Relaxed surfaces of HfTi12 (P63/m)

Miller indices refer to the conventional cell with roughly a = 10.7 Å, c = 4.7 Å. A slab's termination, or an adsorbate's site, needn't be the most stable one. Unless it was free, the lattice is the bulk crystal's, which may come from another functional.

A (13-41) slab with OH added as an adsorbate (HHf8OTi96), relaxed in r2SCAN with the first 52 atoms held:
106
Lattice="11.6475 0 0 0.7112 17.5823 0 0 0 22.249" pbc="T T F"
Hf 7.184 1.029 6.258
Ti 4.581 2.458 6.427
Ti 1.915 3.837 6.435
Ti 11.007 5.12 6.397
Ti 8.302 6.516 6.385
Ti 3.094 9.222 6.429
Ti 12.061 10.494 6.416
Ti 9.395 11.889 6.429
Ti 6.796 13.251 6.434
Ti 4.132 14.603 6.433
Ti 1.581 15.991 6.387
Ti 5.696 7.861 6.462
Ti 10.6 17.266 6.452
Hf 11.859 13.366 6.674
Ti 0.583 1.225 6.763
Ti 9.62 2.5 6.792
Ti 6.986 3.882 6.781
Ti 4.378 5.251 6.797
Ti 1.753 6.636 6.765
Ti 8.086 9.299 6.815
Ti 2.856 11.97 6.83
Ti 9.166 14.716 6.83
Ti 4.017 17.405 6.773
Ti 10.702 7.891 6.887
Ti 5.472 10.659 6.851
Ti 6.552 15.987 6.866
Ti 2.75 2.135 8.44
Ti 6.425 6.153 8.541
Ti 3.838 7.503 8.541
Ti 1.252 8.841 8.517
Ti 10.21 10.204 8.516
Ti 4.968 12.909 8.539
Ti 5.299 0.729 8.56
Ti 0.153 3.357 8.561
Hf 9.129 4.786 8.587
Ti 7.599 11.528 8.553
Ti 2.329 14.2 8.57
Ti 11.305 15.583 8.562
Ti 8.706 16.928 8.55
Ti 10.373 0.86 8.932
Ti 7.745 2.152 8.898
Ti 5.179 3.588 8.906
Ti 2.572 4.95 8.889
Ti 11.654 6.221 8.87
Ti 8.814 7.661 8.9
Ti 3.639 10.34 8.946
Ti 0.99 11.653 8.926
Ti 10.018 13.014 8.933
Ti 4.758 15.694 8.938
Ti 6.248 8.974 8.968
Ti 7.399 14.338 8.961
Hf 2.128 17.126 8.97
Ti 3.54 0.198 10.847
Ti 7.183 4.273 10.846
Ti 1.987 6.991 10.815
Hf 10.948 8.326 10.798
Ti 8.302 9.736 10.808
Ti 5.659 11.101 10.794
Ti 9.42 15.102 10.802
Ti 6.827 16.479 10.777
Ti 0.697 1.656 10.875
Ti 9.787 2.912 10.86
Ti 4.615 5.698 10.852
Ti 3.045 12.422 10.862
Ti 12.07 13.79 10.872
Ti 10.719 11.263 11.146
Ti 8.517 0.366 11.205
Ti 5.927 1.718 11.208
Hf 3.224 3.076 11.165
Ti 0.555 4.509 11.19
Ti 7.056 7.126 11.195
Ti 4.379 8.5 11.199
Ti 1.799 9.848 11.159
Ti 8.093 12.522 11.204
Ti 5.48 13.926 11.178
Ti 11.816 16.622 11.216
Ti 9.612 5.737 11.306
Ti 2.858 15.238 11.269
Ti 6.508 9.457 12.879
Ti 3.934 10.698 12.908
Ti 10.174 13.472 12.901
Ti 7.569 14.779 12.885
Ti 5.009 16.139 12.924
Ti 2.342 17.577 12.851
Ti 10.616 1.206 12.987
Ti 7.972 2.612 12.959
Ti 5.371 3.98 12.968
Ti 2.747 5.362 12.964
Ti 11.751 6.639 12.998
Ti 9.075 8.017 12.986
Hf 1.161 12.004 13.077
Ti 6.661 0.005 13.288
Ti 10.433 4.025 13.309
Ti 7.784 5.399 13.328
Ti 2.445 8.204 13.268
Ti 8.994 10.833 13.281
Ti 6.291 12.188 13.321
Ti 3.736 13.571 13.349
Ti 9.975 16.221 13.307
Ti 4.059 1.356 13.355
Ti 1.342 2.748 13.359
Ti 11.475 9.412 13.45
Ti 0.993 15.01 13.374
Hf 5.166 6.839 13.493
O 2.01 13.586 14.474
H 1.948 13.446 15.428
